Relaxed structures from a DFT study of these cases:
- the reaction Mg(tfac)* + Htfac(g) → Mg(tfac)2* + H* (on O) (tfac = trifluoroacetylacetonate) at a top Mg atom (originally bonded to 5 O) on bare MgO(100)
- the reaction Mg(tfac)2* + 2 H* (on O) → Mg vacancy holding 2 H + Mg(tfac)2(g) (tfac = trifluoroacetylacetonate) at a top Mg atom (originally bonded to 5 O) on bare MgO(100)
- the reaction Mg* + 2 Htfac(g) → Mg vacancy holding 2 H + Mg(tfac)2(g) (tfac = trifluoroacetylacetonate) at a top Mg atom (originally bonded to 5 O) on bare MgO(100)
- the etch reaction MgO(s) + 2 Htfac(g) → Mg(tfac)2(g) + H2O(g) (tfac = trifluoroacetylacetonate) of bulk MgO (Fm-3m)
- a top Mg atom (originally bonded to 5 O) carrying 1 tfac (the surface has 1 H on its O atoms; tfac = trifluoroacetylacetonate) on bare MgO(100)
- a top Mg atom (originally bonded to 5 O) carrying 2 tfac (the surface has 2 H on its O atoms; tfac = trifluoroacetylacetonate) on bare MgO(100)

They can include metastable forms and reference structures, such as a clean host or a free molecule. Learned potentials proposed many of the starting structures, and made any amorphous part.

A slab (C10F6H10Mg48O52), relaxed in r2SCAN+rVV10 with the first 32 atoms held:
126
Lattice="11.8655 0 0 0 11.8655 0 0 0 25" pbc="T T F"
O 1.464 1.476 6
O 4.431 1.476 6
O 7.397 1.476 6
O 10.364 1.476 6
Mg 2.948 2.96 6.04
Mg 5.915 2.96 6.04
Mg 8.881 2.96 6.04
Mg 11.847 2.96 6.04
O 1.464 4.442 6
O 4.431 4.442 6
O 7.397 4.442 6
O 10.364 4.442 6
Mg 2.948 5.926 6.04
Mg 5.915 5.926 6.04
Mg 8.881 5.926 6.04
Mg 11.847 5.926 6.04
O 1.464 7.408 6
O 4.431 7.408 6
O 7.397 7.408 6
O 10.364 7.408 6
Mg 2.948 8.892 6.04
Mg 5.915 8.892 6.04
Mg 8.881 8.892 6.04
Mg 11.847 8.892 6.04
O 1.464 10.375 6
O 4.431 10.375 6
O 7.397 10.375 6
O 10.364 10.375 6
Mg 2.948 11.859 6.04
Mg 5.915 11.859 6.04
Mg 8.881 11.859 6.04
Mg 11.847 11.859 6.04
Mg 1.472 1.468 8.115
Mg 10.359 1.469 8.113
O 5.915 2.98 8.051
O 8.871 2.979 8.149
O 11.845 2.962 8.121
Mg 1.472 4.44 8.123
Mg 4.475 4.406 8.13
Mg 7.352 4.407 8.109
Mg 10.358 4.441 8.122
O 2.956 5.916 8.138
O 8.868 5.913 8.141
O 11.845 5.928 8.121
Mg 1.458 7.419 8.105
Mg 4.431 7.408 8.125
Mg 7.398 7.412 8.126
Mg 10.37 7.422 8.107
O 2.935 8.886 8.106
O 5.915 8.881 8.113
O 8.892 8.888 8.11
O 11.847 8.895 8.114
Mg 1.465 10.382 8.113
Mg 4.422 10.375 8.1
Mg 7.405 10.378 8.104
Mg 10.365 10.381 8.111
O 5.91 11.842 8.118
O 2.943 11.862 8.12
O 8.891 11.858 8.112
O 11.847 11.86 8.117
Mg 4.48 1.508 8.17
Mg 7.349 1.503 8.155
O 2.957 2.971 8.154
O 5.919 5.909 8.191
O 7.435 1.42 10.198
O 1.45 1.47 10.238
O 10.376 1.475 10.244
Mg 2.911 2.894 10.217
Mg 8.909 2.895 10.2
Mg 11.848 2.96 10.192
O 1.453 4.447 10.25
Mg 11.847 5.927 10.197
Mg 2.868 6.005 10.193
Mg 8.958 6.011 10.187
O 1.444 7.428 10.235
O 4.404 7.442 10.233
O 7.429 7.444 10.227
O 10.384 7.428 10.238
Mg 2.945 8.912 10.184
Mg 5.912 8.906 10.204
Mg 8.884 8.917 10.196
Mg 11.848 8.908 10.195
O 4.411 10.343 10.187
O 1.46 10.376 10.236
O 7.412 10.354 10.203
O 10.37 10.379 10.235
Mg 5.896 11.727 10.186
Mg 2.949 11.838 10.203
Mg 8.886 11.842 10.19
Mg 11.848 11.858 10.199
O 4.409 1.428 10.266
O 10.363 4.448 10.256
O 4.303 4.551 10.325
Mg 5.915 6.076 10.32
O 7.504 4.543 10.38
H 4.574 4.335 11.237
Mg 5.962 2.186 11.312
H 7.349 4.403 11.325
O 6.051 0.343 12.322
O 5.912 5.649 12.337
O 7.556 2.792 12.57
O 4.711 3.142 12.599
F 6.05 9.632 12.74
H 10.097 3.239 13.015
C 7.057 11.799 12.959
F 8.19 9.677 13.122
C 8.347 2.044 13.208
C 8.167 0.649 13.387
C 7.025 10.311 13.369
C 5.87 5.675 13.586
H 7.265 7.282 13.716
C 9.563 2.696 13.802
C 4.753 3.491 13.819
H 8.921 0.114 13.948
F 3.06 1.896 14.298
H 10.239 1.989 14.279
C 6.453 6.857 14.304
C 5.269 4.646 14.363
H 5.679 7.624 14.396
H 9.239 3.439 14.536
F 6.791 10.194 14.689
C 4.191 2.43 14.78
F 5.081 1.429 14.93
H 6.793 6.606 15.308
H 5.235 4.767 15.435
F 3.923 2.91 16.006

A slab (C10F6H10Mg48O52), relaxed in r2SCAN+rVV10 with the first 32 atoms held:
126
Lattice="11.8655 0 0 0 11.8655 0 0 0 25" pbc="T T F"
O 1.464 1.476 6
O 4.431 1.476 6
O 7.397 1.476 6
O 10.364 1.476 6
Mg 2.948 2.96 6.04
Mg 5.915 2.96 6.04
Mg 8.881 2.96 6.04
Mg 11.847 2.96 6.04
O 1.464 4.442 6
O 4.431 4.442 6
O 7.397 4.442 6
O 10.364 4.442 6
Mg 2.948 5.926 6.04
Mg 5.915 5.926 6.04
Mg 8.881 5.926 6.04
Mg 11.847 5.926 6.04
O 1.464 7.408 6
O 4.431 7.408 6
O 7.397 7.408 6
O 10.364 7.408 6
Mg 2.948 8.892 6.04
Mg 5.915 8.892 6.04
Mg 8.881 8.892 6.04
Mg 11.847 8.892 6.04
O 1.464 10.375 6
O 4.431 10.375 6
O 7.397 10.375 6
O 10.364 10.375 6
Mg 2.948 11.859 6.04
Mg 5.915 11.859 6.04
Mg 8.881 11.859 6.04
Mg 11.847 11.859 6.04
Mg 1.473 1.469 8.116
Mg 10.36 1.469 8.112
O 5.916 2.98 8.05
O 8.871 2.979 8.148
O 11.845 2.962 8.122
Mg 1.473 4.439 8.124
Mg 4.474 4.406 8.13
Mg 7.352 4.407 8.108
Mg 10.359 4.441 8.122
O 2.956 5.918 8.137
O 8.869 5.913 8.141
O 11.845 5.928 8.122
Mg 1.458 7.419 8.105
Mg 4.431 7.408 8.124
Mg 7.398 7.412 8.125
Mg 10.37 7.422 8.107
O 2.935 8.886 8.106
O 5.916 8.881 8.113
O 8.892 8.888 8.111
O 11.847 8.896 8.114
Mg 1.465 10.382 8.113
Mg 4.422 10.375 8.101
Mg 7.404 10.378 8.105
Mg 10.364 10.381 8.112
O 5.91 11.842 8.12
O 2.943 11.862 8.12
O 8.89 11.859 8.113
O 11.847 11.86 8.117
Mg 4.48 1.508 8.17
Mg 7.348 1.503 8.158
O 2.956 2.97 8.153
O 5.92 5.91 8.19
O 7.435 1.423 10.206
O 1.452 1.469 10.238
O 10.377 1.475 10.245
Mg 2.912 2.894 10.219
Mg 8.911 2.895 10.195
Mg 11.85 2.96 10.197
Mg 11.848 5.926 10.197
Mg 2.869 6.006 10.19
Mg 8.959 6.01 10.188
O 1.444 7.428 10.235
O 4.405 7.442 10.233
O 7.429 7.443 10.228
O 10.385 7.428 10.239
Mg 2.945 8.912 10.184
Mg 5.912 8.906 10.205
Mg 8.884 8.916 10.197
Mg 11.848 8.908 10.196
O 4.41 10.342 10.188
O 1.46 10.376 10.237
O 7.412 10.354 10.206
O 10.369 10.379 10.236
Mg 5.896 11.727 10.189
Mg 2.949 11.837 10.203
Mg 8.885 11.842 10.192
Mg 11.849 11.859 10.198
O 4.407 1.426 10.263
O 1.455 4.448 10.25
O 10.365 4.447 10.258
O 4.307 4.556 10.31
Mg 5.915 6.075 10.316
O 7.509 4.541 10.38
H 4.571 4.334 11.222
Mg 5.949 2.186 11.319
H 7.349 4.398 11.325
O 6.035 0.343 12.324
O 5.914 5.639 12.333
O 7.51 2.802 12.593
O 4.656 3.15 12.57
F 6.045 9.631 12.75
C 7.033 11.806 12.978
H 10.01 3.323 13.053
F 8.184 9.695 13.14
C 8.306 2.061 13.233
C 8.132 0.667 13.419
C 7.011 10.317 13.385
C 5.846 5.664 13.58
H 7.254 7.259 13.713
C 9.519 2.722 13.823
C 4.655 3.515 13.787
H 8.885 0.138 13.987
H 10.229 2.014 14.245
F 2.822 2.078 14.223
C 5.185 4.658 14.341
C 6.463 6.817 14.317
H 5.698 7.583 14.475
H 9.194 3.414 14.605
C 3.999 2.488 14.722
F 6.774 10.194 14.704
F 4.787 1.403 14.842
H 6.841 6.524 15.295
H 5.116 4.789 15.41
F 3.771 2.956 15.96

A slab (C10F6H10Mg48O52), relaxed in r2SCAN+rVV10 with the first 32 atoms held:
126
Lattice="11.8655 0 0 0 11.8655 0 0 0 25" pbc="T T F"
O 1.464 1.476 6
O 4.431 1.476 6
O 7.397 1.476 6
O 10.364 1.476 6
Mg 2.948 2.96 6.04
Mg 5.915 2.96 6.04
Mg 8.881 2.96 6.04
Mg 11.847 2.96 6.04
O 1.464 4.442 6
O 4.431 4.442 6
O 7.397 4.442 6
O 10.364 4.442 6
Mg 2.948 5.926 6.04
Mg 5.915 5.926 6.04
Mg 8.881 5.926 6.04
Mg 11.847 5.926 6.04
O 1.464 7.408 6
O 4.431 7.408 6
O 7.397 7.408 6
O 10.364 7.408 6
Mg 2.948 8.892 6.04
Mg 5.915 8.892 6.04
Mg 8.881 8.892 6.04
Mg 11.847 8.892 6.04
O 1.464 10.375 6
O 4.431 10.375 6
O 7.397 10.375 6
O 10.364 10.375 6
Mg 2.948 11.859 6.04
Mg 5.915 11.859 6.04
Mg 8.881 11.859 6.04
Mg 11.847 11.859 6.04
Mg 1.472 1.471 8.117
Mg 10.361 1.471 8.114
O 2.954 2.969 8.15
O 5.917 2.978 8.055
O 8.871 2.976 8.15
O 11.846 2.96 8.121
Mg 1.472 4.437 8.123
Mg 4.472 4.404 8.127
Mg 7.355 4.406 8.11
Mg 10.361 4.44 8.122
O 2.953 5.922 8.129
O 8.869 5.916 8.138
O 11.846 5.93 8.119
Mg 1.457 7.419 8.103
Mg 4.428 7.406 8.118
Mg 7.4 7.407 8.119
Mg 10.372 7.419 8.105
O 2.938 8.888 8.108
O 5.916 8.883 8.11
O 8.889 8.89 8.11
O 11.846 8.896 8.114
Mg 1.465 10.382 8.112
Mg 4.424 10.381 8.105
Mg 7.401 10.382 8.107
Mg 10.365 10.382 8.111
O 5.915 11.84 8.134
O 2.943 11.856 8.119
O 8.885 11.857 8.119
O 11.846 11.858 8.117
Mg 4.478 1.505 8.168
Mg 7.348 1.505 8.169
O 5.921 5.912 8.183
O 4.397 1.423 10.237
O 7.441 1.437 10.237
O 1.45 1.467 10.236
O 10.379 1.469 10.238
Mg 2.908 2.893 10.23
Mg 8.927 2.9 10.208
Mg 11.849 2.961 10.206
O 1.46 4.449 10.248
O 10.369 4.451 10.236
Mg 11.848 5.923 10.197
Mg 2.867 6.004 10.177
Mg 8.964 6.005 10.187
O 1.445 7.428 10.232
O 4.405 7.441 10.227
O 7.425 7.443 10.228
O 10.384 7.429 10.235
Mg 2.942 8.91 10.184
Mg 5.909 8.896 10.172
Mg 8.887 8.91 10.182
Mg 11.848 8.907 10.194
O 4.417 10.337 10.212
O 7.409 10.344 10.233
O 1.46 10.375 10.237
O 10.366 10.377 10.238
Mg 5.901 11.731 10.238
Mg 2.945 11.839 10.201
Mg 8.886 11.846 10.19
Mg 11.849 11.861 10.199
O 4.316 4.56 10.266
Mg 5.915 6.068 10.306
O 7.51 4.549 10.378
H 4.54 4.357 11.192
Mg 5.897 2.25 11.264
H 7.352 4.396 11.322
O 5.971 0.469 12.342
O 5.828 5.597 12.311
O 4.429 3.149 12.482
O 7.274 2.978 12.616
H 7.023 9.955 12.934
C 6.712 0.137 13.306
F 9.85 3.53 13.386
C 7.827 2.331 13.548
C 5.659 5.64 13.548
C 4.357 3.543 13.688
C 6.64 10.574 13.753
C 7.611 1.021 13.948
H 5.593 10.306 13.902
F 2.306 2.42 14.029
H 7.264 6.968 13.967
H 5.668 7.701 14.03
C 8.902 3.154 14.27
C 4.917 4.662 14.268
C 6.237 6.806 14.298
F 4.111 1.387 14.636
C 3.525 2.598 14.566
H 7.212 10.376 14.657
H 8.189 0.646 14.779
F 8.369 4.282 14.778
F 9.512 2.509 15.27
H 4.775 4.809 15.328
H 6.208 6.676 15.377
F 3.354 3.033 15.824

A slab (C10F6H10Mg48O52), relaxed in r2SCAN+rVV10 with the first 32 atoms held:
126
Lattice="11.8655 0 0 0 11.8655 0 0 0 25" pbc="T T F"
O 1.464 1.476 6
O 4.431 1.476 6
O 7.397 1.476 6
O 10.364 1.476 6
Mg 2.948 2.96 6.04
Mg 5.915 2.96 6.04
Mg 8.881 2.96 6.04
Mg 11.847 2.96 6.04
O 1.464 4.442 6
O 4.431 4.442 6
O 7.397 4.442 6
O 10.364 4.442 6
Mg 2.948 5.926 6.04
Mg 5.915 5.926 6.04
Mg 8.881 5.926 6.04
Mg 11.847 5.926 6.04
O 1.464 7.408 6
O 4.431 7.408 6
O 7.397 7.408 6
O 10.364 7.408 6
Mg 2.948 8.892 6.04
Mg 5.915 8.892 6.04
Mg 8.881 8.892 6.04
Mg 11.847 8.892 6.04
O 1.464 10.375 6
O 4.431 10.375 6
O 7.397 10.375 6
O 10.364 10.375 6
Mg 2.948 11.859 6.04
Mg 5.915 11.859 6.04
Mg 8.881 11.859 6.04
Mg 11.847 11.859 6.04
Mg 1.473 1.469 8.115
Mg 10.359 1.469 8.112
O 5.916 2.98 8.05
O 8.871 2.978 8.149
O 11.845 2.961 8.121
Mg 1.473 4.44 8.123
Mg 4.474 4.405 8.13
Mg 7.352 4.407 8.108
Mg 10.359 4.442 8.121
O 2.956 5.918 8.136
O 8.868 5.913 8.141
O 11.845 5.929 8.121
Mg 1.458 7.42 8.104
Mg 4.431 7.408 8.124
Mg 7.398 7.411 8.126
Mg 10.37 7.422 8.107
O 2.935 8.885 8.106
O 5.916 8.88 8.113
O 8.892 8.888 8.111
O 11.847 8.896 8.114
Mg 1.465 10.381 8.112
Mg 4.422 10.375 8.1
Mg 7.404 10.378 8.105
Mg 10.364 10.381 8.112
O 5.911 11.842 8.121
O 2.942 11.861 8.119
O 8.889 11.86 8.115
O 11.846 11.86 8.118
Mg 4.48 1.508 8.17
Mg 7.347 1.504 8.161
O 2.956 2.97 8.153
O 5.92 5.909 8.19
O 7.436 1.425 10.214
O 1.45 1.469 10.238
Mg 2.912 2.894 10.219
Mg 8.913 2.897 10.196
Mg 11.85 2.963 10.193
O 1.456 4.448 10.249
Mg 11.848 5.927 10.196
Mg 2.869 6.005 10.189
Mg 8.96 6.009 10.188
O 1.444 7.428 10.234
O 4.405 7.441 10.235
O 7.428 7.441 10.229
O 10.385 7.428 10.238
Mg 2.944 8.911 10.184
Mg 5.911 8.905 10.205
Mg 8.884 8.915 10.196
Mg 11.848 8.908 10.195
O 4.41 10.341 10.186
O 1.459 10.376 10.237
O 7.411 10.352 10.205
O 10.369 10.379 10.236
Mg 5.895 11.724 10.19
Mg 2.948 11.837 10.201
Mg 8.884 11.842 10.193
Mg 11.849 11.859 10.198
O 4.405 1.425 10.26
O 10.377 1.476 10.251
O 10.367 4.448 10.251
O 4.307 4.556 10.307
Mg 5.915 6.073 10.316
O 7.513 4.539 10.384
H 4.568 4.33 11.219
Mg 5.941 2.18 11.327
H 7.342 4.399 11.326
O 6.016 0.331 12.319
O 5.913 5.622 12.334
O 7.483 2.794 12.619
O 4.627 3.143 12.564
F 6.024 9.618 12.741
C 7.001 11.796 12.995
H 10.31 2.556 13.127
F 8.159 9.69 13.147
C 8.261 2.054 13.279
C 6.982 10.304 13.388
C 8.079 0.66 13.47
C 5.819 5.657 13.579
H 7.221 7.255 13.732
C 4.614 3.515 13.779
C 9.498 2.683 13.853
H 9.34 3.75 14.004
H 8.82 0.136 14.058
F 2.703 2.193 14.227
C 5.146 4.656 14.335
C 6.413 6.821 14.317
H 5.644 7.588 14.441
C 3.92 2.505 14.704
F 6.737 10.165 14.705
F 4.632 1.366 14.767
H 9.812 2.207 14.781
H 6.762 6.542 15.311
H 5.062 4.794 15.403
F 3.757 2.947 15.962

A slab (C10F6H10Mg48O52), relaxed in r2SCAN+rVV10 with the first 32 atoms held:
126
Lattice="11.8655 0 0 0 11.8655 0 0 0 25" pbc="T T F"
O 1.464 1.476 6
O 4.431 1.476 6
O 7.397 1.476 6
O 10.364 1.476 6
Mg 2.948 2.96 6.04
Mg 5.915 2.96 6.04
Mg 8.881 2.96 6.04
Mg 11.847 2.96 6.04
O 1.464 4.442 6
O 4.431 4.442 6
O 7.397 4.442 6
O 10.364 4.442 6
Mg 2.948 5.926 6.04
Mg 5.915 5.926 6.04
Mg 8.881 5.926 6.04
Mg 11.847 5.926 6.04
O 1.464 7.408 6
O 4.431 7.408 6
O 7.397 7.408 6
O 10.364 7.408 6
Mg 2.948 8.892 6.04
Mg 5.915 8.892 6.04
Mg 8.881 8.892 6.04
Mg 11.847 8.892 6.04
O 1.464 10.375 6
O 4.431 10.375 6
O 7.397 10.375 6
O 10.364 10.375 6
Mg 2.948 11.859 6.04
Mg 5.915 11.859 6.04
Mg 8.881 11.859 6.04
Mg 11.847 11.859 6.04
O 2.964 0.011 8.146
Mg 1.476 1.476 8.125
Mg 4.479 1.516 8.103
Mg 10.368 1.46 8.105
O 5.912 2.968 8.053
O 8.881 2.956 8.134
O 11.844 2.96 8.117
Mg 7.354 4.407 8.095
Mg 10.35 4.433 8.114
Mg 1.464 4.452 8.114
O 2.937 5.93 8.134
O 8.866 5.907 8.137
O 11.83 5.928 8.114
Mg 1.46 7.417 8.111
Mg 4.418 7.415 8.114
Mg 7.389 7.4 8.124
Mg 10.359 7.41 8.107
O 2.939 8.908 8.113
O 5.916 8.892 8.12
O 8.886 8.877 8.117
O 11.845 8.892 8.113
Mg 1.468 10.381 8.113
Mg 4.438 10.389 8.126
Mg 7.41 10.368 8.107
Mg 10.368 10.37 8.11
O 8.899 11.841 8.113
O 5.924 11.856 8.132
O 11.858 11.854 8.118
Mg 7.365 1.507 8.178
O 2.957 2.968 8.157
Mg 4.463 4.416 8.185
O 5.904 5.921 8.158
O 4.419 1.409 10.22
O 1.475 1.48 10.238
O 10.408 1.46 10.233
Mg 8.917 2.857 10.185
Mg 2.875 2.993 10.221
Mg 11.837 2.958 10.19
O 1.409 4.459 10.216
O 7.418 4.454 10.246
Mg 11.824 5.928 10.174
Mg 2.876 5.997 10.229
Mg 5.846 6.037 10.244
Mg 8.917 5.957 10.196
O 1.432 7.432 10.237
O 7.407 7.379 10.235
O 10.365 7.405 10.235
O 4.396 7.467 10.196
Mg 2.948 8.91 10.192
Mg 5.908 8.903 10.215
Mg 8.882 8.879 10.202
Mg 11.842 8.898 10.188
O 7.417 10.325 10.228
O 1.46 10.372 10.238
O 10.377 10.36 10.239
Mg 2.914 11.814 10.242
Mg 6.017 11.816 10.19
Mg 8.917 11.815 10.19
Mg 11.854 11.857 10.203
O 7.504 1.373 10.276
O 10.326 4.433 10.262
O 4.441 10.401 10.251
O 4.331 4.544 10.378
H 6.771 3.764 10.456
H 5.041 2.007 10.655
Mg 4.472 4.399 12.311
O 3.295 2.749 12.469
O 5.678 6.029 12.512
H 8.128 1.916 12.658
H 0.791 6.912 12.682
F 2.529 0.28 12.761
O 2.78 5.412 12.787
O 6.05 3.363 12.947
F 6.509 8.471 12.888
C 2.168 2.63 13.041
F 8.557 7.754 13.036
F 0.475 0.917 13.088
C 1.633 5.013 13.131
H 11.435 5.649 13.069
C 6.804 6.104 13.095
C 7.211 3.7 13.295
C 0.56 6.046 13.305
C 1.758 1.188 13.388
C 1.31 3.652 13.387
C 7.286 7.529 13.433
C 8.196 2.595 13.517
C 7.614 5.053 13.474
H 9.216 2.95 13.654
H 0.339 3.412 13.799
H 8.584 5.263 13.905
H 0.545 6.375 14.348
H 7.895 2.013 14.393
F 1.906 0.975 14.708
F 7.26 7.715 14.767
